Relaxed structures from a DFT study of the fcc Cu(111) / 12 Si atoms per nm² / fcc Cu(111) junction

They can include metastable forms and reference structures, such as a clean host or a free molecule. Learned potentials proposed many of the starting structures, and made any amorphous part.

The stack (Cu124Si8), relaxed in r2SCAN under constraints:
132
Lattice="8.7585 0 0 -4.3793 7.5851 0 0 0 34" pbc="T T F"
Cu 2.92 0 6.5
Cu 7.299 0 6.5
Cu 0.73 1.264 6.5
Cu 5.109 1.264 6.5
Cu -1.46 2.528 6.5
Cu 2.92 2.528 6.5
Cu 0.73 3.793 6.5
Cu 5.109 3.793 6.5
Cu -1.46 5.057 6.5
Cu 2.92 5.057 6.5
Cu -3.649 6.321 6.5
Cu 0.73 6.321 6.5
Cu 1.46 0 8.564
Cu 5.839 0 8.564
Cu -0.73 1.264 8.564
Cu 3.649 1.264 8.564
Cu 1.46 2.528 8.564
Cu 5.839 2.528 8.564
Cu -0.73 3.793 8.564
Cu 3.649 3.793 8.564
Cu -2.92 5.057 8.564
Cu 1.46 5.057 8.564
Cu -0.73 6.321 8.564
Cu 3.649 6.321 8.564
Cu 4.383 0.002 10.626
Cu 2.195 1.259 10.62
Cu 6.572 1.262 10.624
Cu 0 2.528 10.621
Cu 4.381 2.53 10.617
Cu -2.186 3.794 10.631
Cu 2.191 3.79 10.616
Cu 0.003 5.061 10.622
Cu 4.379 5.051 10.622
Cu -2.187 6.318 10.621
Cu 2.191 6.32 10.628
Cu -4.379 7.583 10.614
Cu 0.74 1.26 12.671
Cu 5.102 1.286 12.683
Cu 2.905 2.528 12.677
Cu 7.294 2.522 12.699
Cu 0.741 3.791 12.67
Cu 5.105 3.792 12.693
Cu -1.439 5.069 12.698
Cu 2.913 5.058 12.689
Cu 0.733 6.34 12.701
Cu 5.101 6.301 12.665
Cu -1.456 7.579 12.69
Cu 2.93 7.579 12.691
Si -0.627 1.236 14.688
Si 5.77 2.566 14.733
Cu 1.396 5.063 14.744
Cu -2.888 7.547 14.739
Cu 5.875 0.047 14.774
Cu 3.665 1.249 14.767
Cu 1.467 2.515 14.782
Cu -0.76 3.736 14.76
Cu 3.599 3.806 14.762
Cu 5.823 5.047 14.761
Si -0.743 6.294 14.763
Cu 3.629 6.349 14.79
Cu 0.705 1.226 16.815
Cu 5.09 1.257 16.843
Si 2.903 2.495 16.825
Cu 7.291 2.477 16.792
Cu 5.084 3.756 16.81
Cu -1.449 5.02 16.821
Cu 2.912 5.05 16.844
Cu 0.733 6.325 16.816
Cu -1.482 7.55 16.836
Cu 0.746 3.795 16.897
Cu 5.089 6.301 16.871
Si 2.887 7.556 16.881
Cu 3.618 1.244 18.898
Cu 8.015 1.221 18.891
Cu 1.421 2.502 18.902
Cu 5.819 2.511 18.93
Si -0.818 3.735 18.894
Cu 3.62 3.76 18.89
Cu 5.841 5.034 18.906
Si 1.484 5.08 18.939
Cu -0.713 6.273 18.907
Cu 3.659 6.294 18.933
Si -2.903 7.538 18.941
Cu 1.447 7.562 18.921
Cu 0.72 3.771 20.936
Cu 0.74 1.215 20.968
Cu 5.1 1.245 20.992
Cu 2.918 2.494 20.992
Cu 7.301 2.498 20.97
Cu 5.079 3.764 20.997
Cu -1.47 5.003 20.981
Cu 2.903 5.026 20.978
Cu 0.733 6.299 20.989
Cu 5.104 6.29 20.985
Cu -1.458 7.546 20.971
Cu 2.911 7.574 21.006
Cu 2.181 1.231 23.045
Cu 6.559 1.242 23.048
Cu -0.005 2.501 23.029
Cu 2.174 3.762 23.039
Cu 6.557 3.76 23.045
Cu -0.009 5.024 23.04
Cu 4.364 5.032 23.043
Cu -2.196 6.288 23.04
Cu -0.009 7.555 23.042
Cu 4.365 2.5 23.055
Cu 2.181 6.293 23.051
Cu 4.372 7.56 23.05
Cu 3.635 1.234 25.102
Cu 8.014 1.234 25.102
Cu 1.445 2.499 25.102
Cu 5.825 2.499 25.102
Cu -0.744 3.763 25.102
Cu 3.635 3.763 25.102
Cu 1.445 5.027 25.102
Cu 5.825 5.027 25.102
Cu -0.744 6.291 25.102
Cu 3.635 6.291 25.102
Cu -2.934 7.555 25.102
Cu 1.445 7.555 25.102
Cu 0.715 1.234 27.166
Cu 5.095 1.234 27.166
Cu 2.905 2.499 27.166
Cu 7.284 2.499 27.166
Cu 0.715 3.763 27.166
Cu 5.095 3.763 27.166
Cu -1.474 5.027 27.166
Cu 2.905 5.027 27.166
Cu 0.715 6.291 27.166
Cu 5.095 6.291 27.166
Cu -1.474 7.555 27.166
Cu 2.905 7.555 27.166

The stack (Cu124Si8), relaxed in r2SCAN under constraints:
132
Lattice="8.7585 0 0 -4.3793 7.5851 0 0 0 34" pbc="T T F"
Cu 2.92 0 6.5
Cu 7.299 0 6.5
Cu 0.73 1.264 6.5
Cu 5.109 1.264 6.5
Cu -1.46 2.528 6.5
Cu 2.92 2.528 6.5
Cu 0.73 3.793 6.5
Cu 5.109 3.793 6.5
Cu -1.46 5.057 6.5
Cu 2.92 5.057 6.5
Cu -3.649 6.321 6.5
Cu 0.73 6.321 6.5
Cu 1.46 0 8.564
Cu 5.839 0 8.564
Cu -0.73 1.264 8.564
Cu 3.649 1.264 8.564
Cu 1.46 2.528 8.564
Cu 5.839 2.528 8.564
Cu -0.73 3.793 8.564
Cu 3.649 3.793 8.564
Cu -2.92 5.057 8.564
Cu 1.46 5.057 8.564
Cu -0.73 6.321 8.564
Cu 3.649 6.321 8.564
Cu 4.384 -0.001 10.625
Cu 2.197 1.26 10.619
Cu 6.574 1.26 10.623
Cu 0 2.53 10.619
Cu 4.382 2.529 10.616
Cu -2.186 3.793 10.631
Cu 2.191 3.79 10.616
Cu 4.378 5.05 10.622
Cu 0.004 5.061 10.624
Cu -2.187 6.318 10.621
Cu 2.191 6.319 10.629
Cu -4.378 7.581 10.614
Cu 0.741 1.259 12.661
Cu 5.103 1.286 12.676
Cu 2.908 2.533 12.677
Cu 7.295 2.522 12.697
Cu 0.744 3.794 12.672
Cu 5.104 3.791 12.695
Cu -1.44 5.069 12.694
Cu 2.915 5.056 12.69
Cu 0.735 6.34 12.708
Cu 5.1 6.297 12.668
Cu -1.457 7.581 12.689
Cu 2.932 7.573 12.691
Si -0.627 1.23 14.67
Si 5.763 2.576 14.731
Cu -2.895 7.529 14.736
Cu 5.871 0.077 14.771
Cu 3.657 1.254 14.761
Cu 1.46 2.49 14.764
Cu -0.749 3.733 14.754
Cu 3.583 3.817 14.788
Cu 5.839 5.04 14.761
Cu 1.405 5.067 14.758
Si -0.733 6.297 14.754
Cu 3.611 6.344 14.81
Cu 0.672 1.217 16.804
Si 2.878 2.415 16.836
Cu 7.277 2.517 16.802
Cu 5.058 3.77 16.818
Cu -1.428 5.026 16.831
Si 2.903 5.051 16.844
Cu 0.747 6.338 16.813
Cu -1.499 7.53 16.835
Si 7.225 0.056 16.909
Cu 5.073 1.272 16.851
Cu 0.768 3.77 16.858
Cu 5.057 6.296 16.87
Cu 5.814 0.004 18.935
Cu 8.016 1.241 18.906
Cu 3.63 1.255 18.908
Cu 1.423 2.469 18.905
Cu 5.845 2.552 18.93
Si -0.743 3.791 18.903
Cu 3.608 3.766 18.871
Cu 1.419 5.035 18.913
Cu 5.839 5.049 18.912
Cu -0.745 6.313 18.913
Cu 3.613 6.287 18.914
Si -2.93 7.543 18.942
Cu 0.733 1.224 20.979
Cu 5.101 1.259 20.989
Cu 2.915 2.524 20.984
Cu 7.299 2.509 20.97
Cu 0.723 3.77 20.966
Cu 5.08 3.781 20.989
Cu -1.455 5.019 20.979
Cu 2.904 5.036 20.984
Cu 0.73 6.313 20.998
Cu 5.101 6.3 20.974
Cu -1.461 7.567 20.974
Cu 2.899 7.566 20.995
Cu 2.179 1.245 23.045
Cu 6.558 1.248 23.046
Cu -0.011 2.508 23.038
Cu 2.174 3.773 23.045
Cu 6.554 3.771 23.042
Cu -0.013 5.034 23.046
Cu 4.366 5.042 23.045
Cu -2.2 6.301 23.038
Cu -0.013 7.567 23.046
Cu 4.368 7.566 23.048
Cu 4.364 2.511 23.051
Cu 2.179 6.301 23.053
Cu 3.633 1.244 25.102
Cu 8.013 1.244 25.102
Cu 1.444 2.508 25.102
Cu 5.823 2.508 25.102
Cu -0.746 3.773 25.102
Cu 3.633 3.773 25.102
Cu 1.444 5.037 25.102
Cu 5.823 5.037 25.102
Cu -0.746 6.301 25.102
Cu 3.633 6.301 25.102
Cu -2.935 7.565 25.102
Cu 1.444 7.565 25.102
Cu 0.714 1.244 27.166
Cu 5.093 1.244 27.166
Cu 2.904 2.508 27.166
Cu 7.283 2.508 27.166
Cu 0.714 3.773 27.166
Cu 5.093 3.773 27.166
Cu -1.476 5.037 27.166
Cu 2.904 5.037 27.166
Cu 0.714 6.301 27.166
Cu 5.093 6.301 27.166
Cu -1.476 7.565 27.166
Cu 2.904 7.565 27.166

The stack (Cu124Si8), relaxed in r2SCAN under constraints:
132
Lattice="8.7585 0 0 -4.3793 7.5851 0 0 0 34" pbc="T T F"
Cu 2.92 0 6.5
Cu 7.299 0 6.5
Cu 0.73 1.264 6.5
Cu 5.109 1.264 6.5
Cu -1.46 2.528 6.5
Cu 2.92 2.528 6.5
Cu 0.73 3.793 6.5
Cu 5.109 3.793 6.5
Cu -1.46 5.057 6.5
Cu 2.92 5.057 6.5
Cu -3.649 6.321 6.5
Cu 0.73 6.321 6.5
Cu 1.46 0 8.564
Cu 5.839 0 8.564
Cu -0.73 1.264 8.564
Cu 3.649 1.264 8.564
Cu 1.46 2.528 8.564
Cu 5.839 2.528 8.564
Cu -0.73 3.793 8.564
Cu 3.649 3.793 8.564
Cu -2.92 5.057 8.564
Cu 1.46 5.057 8.564
Cu -0.73 6.321 8.564
Cu 3.649 6.321 8.564
Cu 0.006 0.003 10.615
Cu 2.19 1.267 10.624
Cu 6.574 1.266 10.629
Cu 0 2.526 10.625
Cu 4.385 2.526 10.621
Cu 2.193 3.794 10.614
Cu 6.568 3.785 10.621
Cu -0.002 5.051 10.619
Cu 4.384 5.055 10.623
Cu -2.189 6.323 10.618
Cu 2.192 6.32 10.614
Cu 0.001 7.583 10.615
Cu 2.923 0.003 12.688
Cu 5.11 1.248 12.683
Cu 0.74 1.269 12.71
Cu -1.446 2.543 12.718
Cu 2.932 2.539 12.671
Cu 0.74 3.788 12.676
Cu 5.106 3.793 12.707
Cu -1.481 5.048 12.663
Cu 2.921 5.062 12.688
Cu 0.731 6.303 12.677
Cu 5.097 6.335 12.679
Cu 2.928 7.58 12.669
Cu 2.156 3.787 14.745
Cu -2.18 6.309 14.739
Si 0.032 7.548 14.687
Cu 0.012 0.017 14.78
Cu 2.248 1.232 14.803
Cu 6.596 1.332 14.756
Si 0.071 2.488 14.751
Cu 4.366 2.513 14.777
Si 6.477 3.84 14.753
Cu -0.029 5.023 14.751
Cu 4.335 5.084 14.782
Cu 2.17 6.349 14.764
Cu 5.799 0.048 16.799
Cu 5.788 2.573 16.838
Cu -0.75 3.77 16.775
Cu -2.913 5.095 16.836
Cu -0.715 6.363 16.817
Si 3.63 6.383 16.807
Si 3.643 1.324 16.878
Cu 8.024 1.27 16.852
Cu 1.443 2.555 16.861
Cu 3.618 3.837 16.855
Cu 1.478 5.087 16.853
Cu -2.901 7.581 16.881
Cu 4.341 0.039 18.896
Cu 8.743 0.014 18.911
Cu 2.137 1.321 18.922
Cu 6.534 1.308 18.928
Si -0.099 2.535 18.904
Cu 4.344 2.569 18.924
Cu -2.194 3.836 18.905
Si 2.202 3.872 18.945
Cu 0.002 5.065 18.889
Cu 4.383 5.101 18.895
Si -2.181 6.331 18.945
Cu 2.179 6.369 18.894
Cu 1.438 2.577 20.949
Cu 1.462 0.016 20.978
Cu 5.822 0.043 20.987
Cu -0.738 1.299 20.975
Cu 3.642 1.293 21
Cu 5.805 2.564 21.003
Cu -0.752 3.807 20.98
Cu 3.622 3.835 20.979
Cu 1.454 5.107 20.977
Cu 5.819 5.09 20.978
Cu -0.74 6.346 20.968
Cu 3.63 6.371 21.001
Cu 2.902 0.032 23.048
Cu 7.281 0.042 23.046
Cu 0.718 1.302 23.033
Cu -1.478 2.562 23.047
Cu 2.897 2.565 23.041
Cu 0.711 3.83 23.038
Cu 5.086 3.833 23.043
Cu -1.477 5.091 23.038
Cu -3.666 6.359 23.05
Cu 0.711 6.356 23.039
Cu 5.088 1.3 23.056
Cu 2.901 5.095 23.051
Cu -0.021 0.035 25.102
Cu 4.358 0.035 25.102
Cu 2.168 1.3 25.102
Cu 6.548 1.3 25.102
Cu -0.021 2.564 25.102
Cu 4.358 2.564 25.102
Cu -2.211 3.828 25.102
Cu 2.168 3.828 25.102
Cu -0.021 5.092 25.102
Cu 4.358 5.092 25.102
Cu -2.211 6.356 25.102
Cu 2.168 6.356 25.102
Cu 1.439 0.035 27.166
Cu 5.818 0.035 27.166
Cu -0.751 1.3 27.166
Cu 3.628 1.3 27.166
Cu 1.439 2.564 27.166
Cu 5.818 2.564 27.166
Cu -0.751 3.828 27.166
Cu 3.628 3.828 27.166
Cu -2.941 5.092 27.166
Cu 1.439 5.092 27.166
Cu -0.751 6.356 27.166
Cu 3.628 6.356 27.166

The stack (Cu124Si8), relaxed in r2SCAN under constraints:
132
Lattice="8.7585 0 0 -4.3793 7.5851 0 0 0 34" pbc="T T F"
Cu 2.92 0 6.5
Cu 7.299 0 6.5
Cu 0.73 1.264 6.5
Cu 5.109 1.264 6.5
Cu -1.46 2.528 6.5
Cu 2.92 2.528 6.5
Cu 0.73 3.793 6.5
Cu 5.109 3.793 6.5
Cu -1.46 5.057 6.5
Cu 2.92 5.057 6.5
Cu -3.649 6.321 6.5
Cu 0.73 6.321 6.5
Cu 1.46 0 8.564
Cu 5.839 0 8.564
Cu -0.73 1.264 8.564
Cu 3.649 1.264 8.564
Cu 1.46 2.528 8.564
Cu 5.839 2.528 8.564
Cu -0.73 3.793 8.564
Cu 3.649 3.793 8.564
Cu -2.92 5.057 8.564
Cu 1.46 5.057 8.564
Cu -0.73 6.321 8.564
Cu 3.649 6.321 8.564
Cu 0.003 0.001 10.616
Cu 4.38 0.003 10.623
Cu 2.189 1.26 10.627
Cu 6.572 1.266 10.625
Cu -0.002 2.526 10.631
Cu 4.378 2.532 10.615
Cu -2.183 3.789 10.636
Cu 2.19 3.79 10.611
Cu 0.004 5.06 10.618
Cu 4.382 5.051 10.618
Cu -2.184 6.318 10.618
Cu 2.192 6.322 10.625
Cu 0.73 1.261 12.699
Cu 5.1 1.29 12.675
Cu 2.902 2.529 12.672
Cu 7.298 2.514 12.723
Cu 0.746 3.795 12.671
Cu 5.108 3.791 12.693
Cu -1.434 5.066 12.69
Cu 2.918 5.054 12.675
Cu 0.735 6.338 12.689
Cu 5.108 6.302 12.658
Cu -1.456 7.577 12.693
Cu 2.934 7.581 12.683
Cu 5.861 0.052 14.746
Si 5.795 2.558 14.74
Cu -2.914 5.047 14.748
Cu 1.418 5.085 14.746
Cu -2.899 7.554 14.749
Si -0.641 1.214 14.756
Cu 3.653 1.259 14.752
Cu 1.463 2.529 14.785
Cu -0.739 3.745 14.761
Cu 3.615 3.806 14.756
Si -0.732 6.305 14.756
Cu 3.644 6.328 14.755
Cu 7.321 0.032 16.807
Cu 5.079 1.306 16.813
Cu -1.445 2.523 16.831
Si 2.899 2.535 16.812
Cu 5.093 3.789 16.798
Cu -1.419 5.044 16.809
Cu 2.922 5.072 16.832
Cu -3.625 6.3 16.845
Cu 0.756 6.351 16.803
Cu -1.45 7.572 16.818
Cu 0.742 1.243 16.867
Cu 0.764 3.815 16.896
Cu 5.852 0.009 18.884
Si 7.966 1.198 18.893
Cu 3.635 1.273 18.882
Cu 1.411 2.516 18.902
Cu 5.854 2.53 18.904
Cu 3.637 3.779 18.879
Si -0.788 3.86 18.89
Cu -2.902 5.046 18.896
Si 1.541 5.136 18.913
Cu -0.676 6.318 18.893
Cu 3.699 6.329 18.903
Si -2.839 7.508 18.911
Cu 0.754 1.229 20.919
Cu -1.412 2.529 20.922
Cu 0.757 3.822 20.917
Cu 7.312 0.025 20.975
Cu 5.104 1.276 20.98
Cu 2.925 2.527 20.979
Cu 5.105 3.777 20.982
Cu -1.442 5.031 20.974
Cu 2.933 5.062 20.96
Cu -3.626 6.299 20.976
Cu 0.754 6.34 20.971
Cu -1.447 7.575 20.961
Cu 0.017 0.003 23.025
Cu 2.199 1.26 23.023
Cu 6.584 1.274 23.021
Cu 0.021 2.528 22.998
Cu 4.383 2.527 23.038
Cu -2.173 3.783 23.021
Cu 2.199 3.795 23.023
Cu 0.018 5.053 23.024
Cu 4.392 5.056 23.025
Cu -2.171 6.315 23.027
Cu 2.208 6.325 23.027
Cu 0.014 7.584 23.024
Cu 1.47 0 25.082
Cu 5.849 0 25.082
Cu -0.72 1.264 25.082
Cu 3.659 1.264 25.082
Cu 1.47 2.528 25.082
Cu 5.849 2.528 25.082
Cu -0.72 3.792 25.082
Cu 3.659 3.792 25.082
Cu -2.91 5.057 25.082
Cu 1.47 5.057 25.082
Cu -0.72 6.321 25.082
Cu 3.659 6.321 25.082
Cu 2.929 0 27.146
Cu 7.309 0 27.146
Cu 0.74 1.264 27.146
Cu 5.119 1.264 27.146
Cu -1.45 2.528 27.146
Cu 2.929 2.528 27.146
Cu 0.74 3.792 27.146
Cu 5.119 3.792 27.146
Cu -1.45 5.057 27.146
Cu 2.929 5.057 27.146
Cu -3.64 6.321 27.146
Cu 0.74 6.321 27.146

The stack (Cu124Si8), relaxed in r2SCAN under constraints:
132
Lattice="8.7585 0 0 -4.3793 7.5851 0 0 0 34" pbc="T T F"
Cu 2.92 0 6.5
Cu 7.299 0 6.5
Cu 0.73 1.264 6.5
Cu 5.109 1.264 6.5
Cu -1.46 2.528 6.5
Cu 2.92 2.528 6.5
Cu 0.73 3.793 6.5
Cu 5.109 3.793 6.5
Cu -1.46 5.057 6.5
Cu 2.92 5.057 6.5
Cu -3.649 6.321 6.5
Cu 0.73 6.321 6.5
Cu 1.46 0 8.564
Cu 5.839 0 8.564
Cu -0.73 1.264 8.564
Cu 3.649 1.264 8.564
Cu 1.46 2.528 8.564
Cu 5.839 2.528 8.564
Cu -0.73 3.793 8.564
Cu 3.649 3.793 8.564
Cu -2.92 5.057 8.564
Cu 1.46 5.057 8.564
Cu -0.73 6.321 8.564
Cu 3.649 6.321 8.564
Cu 4.386 0.002 10.615
Cu 2.191 1.268 10.618
Cu 6.577 1.264 10.627
Cu 0 2.526 10.633
Cu 4.38 2.531 10.619
Cu -2.182 3.785 10.636
Cu 2.194 3.794 10.621
Cu 0.008 5.056 10.615
Cu 4.384 5.052 10.622
Cu -2.182 6.316 10.619
Cu 2.199 6.32 10.619
Cu -4.37 7.583 10.619
Cu 2.924 0.018 12.667
Cu 0.733 1.256 12.697
Cu 5.111 1.292 12.671
Cu -1.452 2.515 12.737
Cu 2.908 2.536 12.684
Cu 0.747 3.792 12.679
Cu 5.118 3.794 12.697
Cu -1.429 5.061 12.684
Cu 2.924 5.058 12.694
Cu 0.749 6.337 12.67
Cu 5.117 6.299 12.671
Cu 2.942 7.572 12.683
Si -0.727 6.34 14.648
Cu 5.861 0.025 14.739
Si -0.669 1.214 14.747
Cu 3.671 1.272 14.777
Cu 1.468 2.503 14.772
Si 5.789 2.556 14.752
Cu -0.748 3.756 14.8
Cu 3.643 3.835 14.761
Cu -2.91 5.053 14.769
Cu 1.407 5.077 14.76
Cu 3.656 6.327 14.781
Cu -2.859 7.58 14.76
Cu 0.05 0.01 16.824
Cu 6.571 1.226 16.798
Cu 4.393 2.521 16.829
Cu 2.22 3.789 16.822
Si 0.03 5.009 16.824
Cu -2.162 6.303 16.811
Cu 0.002 7.504 16.823
Si 2.216 1.284 16.893
Cu 0.01 2.532 16.878
Cu 6.577 3.774 16.883
Si 4.399 5.072 16.874
Cu 2.207 6.287 16.882
Cu 3.694 1.204 18.903
Cu 8.033 1.236 18.933
Cu 1.483 2.483 18.922
Cu 5.869 2.484 18.934
Cu 3.668 3.771 18.916
Cu 1.443 5.002 18.924
Cu 5.837 5.023 18.925
Cu -0.704 6.233 18.896
Cu 3.651 6.301 18.917
Cu -2.886 7.556 18.917
Si 1.491 7.573 18.929
Si -0.738 3.719 19.011
Cu 0.763 1.213 21.008
Cu 5.133 1.229 20.987
Cu -1.432 2.497 21.032
Cu 2.946 2.483 20.979
Cu 0.758 3.752 20.995
Cu 5.117 3.755 21.011
Cu -1.439 5.024 20.988
Cu 2.949 5.006 20.999
Cu 0.762 6.305 20.977
Cu 5.126 6.284 20.986
Cu -1.447 7.541 20.992
Cu 2.944 7.55 20.991
Cu 2.213 1.227 23.062
Cu 6.584 1.221 23.067
Cu 0.021 2.49 23.069
Cu 4.397 2.488 23.059
Cu 2.211 3.752 23.058
Cu 6.585 3.758 23.068
Cu 0.019 5.02 23.053
Cu 4.398 5.023 23.066
Cu -2.174 6.283 23.057
Cu 2.205 6.28 23.055
Cu 0.017 7.545 23.056
Cu 4.395 7.548 23.061
Cu 3.663 1.228 25.118
Cu 8.042 1.228 25.118
Cu 1.473 2.492 25.118
Cu 5.852 2.492 25.118
Cu -0.717 3.756 25.118
Cu 3.663 3.756 25.118
Cu 1.473 5.02 25.118
Cu 5.852 5.02 25.118
Cu -0.717 6.284 25.118
Cu 3.663 6.284 25.118
Cu -2.906 7.548 25.118
Cu 1.473 7.548 25.118
Cu 0.743 1.228 27.182
Cu 5.122 1.228 27.182
Cu 2.933 2.492 27.182
Cu 7.312 2.492 27.182
Cu 0.743 3.756 27.182
Cu 5.122 3.756 27.182
Cu -1.447 5.02 27.182
Cu 2.933 5.02 27.182
Cu 0.743 6.284 27.182
Cu 5.122 6.284 27.182
Cu -1.447 7.548 27.182
Cu 2.933 7.548 27.182

The stack (Cu124Si8), relaxed in r2SCAN under constraints:
132
Lattice="8.7585 0 0 -4.3793 7.5851 0 0 0 34" pbc="T T F"
Cu 2.92 0 6.5
Cu 7.299 0 6.5
Cu 0.73 1.264 6.5
Cu 5.109 1.264 6.5
Cu -1.46 2.528 6.5
Cu 2.92 2.528 6.5
Cu 0.73 3.793 6.5
Cu 5.109 3.793 6.5
Cu -1.46 5.057 6.5
Cu 2.92 5.057 6.5
Cu -3.649 6.321 6.5
Cu 0.73 6.321 6.5
Cu 1.46 0 8.564
Cu 5.839 0 8.564
Cu -0.73 1.264 8.564
Cu 3.649 1.264 8.564
Cu 1.46 2.528 8.564
Cu 5.839 2.528 8.564
Cu -0.73 3.793 8.564
Cu 3.649 3.793 8.564
Cu -2.92 5.057 8.564
Cu 1.46 5.057 8.564
Cu -0.73 6.321 8.564
Cu 3.649 6.321 8.564
Cu 4.383 0.004 10.627
Cu 2.194 1.261 10.62
Cu 6.572 1.263 10.629
Cu -0.003 2.527 10.623
Cu 4.38 2.529 10.62
Cu -2.185 3.789 10.629
Cu 2.191 3.79 10.617
Cu 0.004 5.061 10.616
Cu 4.383 5.052 10.626
Cu -2.187 6.319 10.622
Cu 2.194 6.32 10.621
Cu -4.376 7.581 10.615
Cu 2.923 0.006 12.688
Cu 0.741 1.261 12.671
Cu 5.105 1.288 12.693
Cu 2.909 2.531 12.679
Cu 7.297 2.523 12.719
Cu 0.734 3.799 12.667
Cu 5.115 3.791 12.692
Cu -1.441 5.064 12.68
Cu 2.921 5.057 12.685
Cu 0.744 6.339 12.686
Cu 5.108 6.311 12.681
Cu 2.932 7.574 12.68
Si -0.647 1.209 14.672
Cu 1.436 2.543 14.743
Cu 1.411 5.065 14.745
Si -0.735 6.311 14.68
Cu 5.895 0.04 14.777
Cu 3.663 1.241 14.792
Si 5.732 2.567 14.768
Cu -0.789 3.751 14.781
Cu 3.613 3.81 14.754
Cu 5.83 5.056 14.764
Cu 3.65 6.345 14.792
Cu -2.856 7.581 14.786
Cu 0.658 1.255 16.803
Cu 7.275 2.544 16.835
Si 0.75 3.8 16.788
Cu 5.052 3.795 16.836
Cu 0.686 6.358 16.798
Si 2.873 0.026 16.926
Cu 5.091 1.274 16.851
Cu 2.856 2.52 16.862
Cu -1.442 5.071 16.853
Cu 2.879 5.071 16.856
Cu 5.091 6.333 16.864
Si 2.874 7.564 16.93
Cu 1.405 0.027 18.937
Cu 3.595 1.303 18.932
Cu 7.954 1.266 18.917
Cu 5.791 2.549 18.936
Cu 1.362 2.568 18.897
Si 3.632 3.802 18.938
Cu 1.369 5.038 18.894
Cu 5.794 5.049 18.93
Cu -0.799 6.341 18.924
Cu 3.594 6.301 18.938
Cu 1.403 7.58 18.938
Si -0.815 3.803 18.999
Cu 2.859 0.017 21.008
Cu 7.238 0.006 21.008
Cu 0.668 1.268 21.002
Cu 5.05 1.263 21.009
Cu 2.845 2.545 20.977
Cu 7.234 2.529 21.007
Cu 0.647 3.804 20.999
Cu 5.029 3.802 21.011
Cu -1.525 5.076 21.01
Cu 2.846 5.06 20.981
Cu 0.669 6.338 21.003
Cu 5.052 6.343 21.006
Cu 1.394 0.011 23.075
Cu 5.773 0.011 23.076
Cu 3.58 1.282 23.065
Cu 7.962 1.273 23.073
Cu 1.391 2.54 23.059
Cu 5.771 2.539 23.068
Cu -0.799 3.803 23.073
Cu 3.575 3.803 23.068
Cu 1.39 5.067 23.061
Cu 5.77 5.068 23.067
Cu -0.796 6.335 23.073
Cu 3.58 6.326 23.063
Cu 4.316 0.012 25.123
Cu 8.695 0.012 25.123
Cu 2.126 1.276 25.123
Cu 6.505 1.276 25.123
Cu -0.064 2.541 25.123
Cu 4.316 2.541 25.123
Cu 2.126 3.805 25.123
Cu 6.505 3.805 25.123
Cu -0.064 5.069 25.123
Cu 4.316 5.069 25.123
Cu -2.253 6.333 25.123
Cu 2.126 6.333 25.123
Cu 2.856 0.012 27.188
Cu 7.235 0.012 27.188
Cu 0.666 1.276 27.188
Cu 5.045 1.276 27.188
Cu 2.856 2.541 27.188
Cu 7.235 2.541 27.188
Cu 0.666 3.805 27.188
Cu 5.045 3.805 27.188
Cu -1.523 5.069 27.188
Cu 2.856 5.069 27.188
Cu 0.666 6.333 27.188
Cu 5.045 6.333 27.188
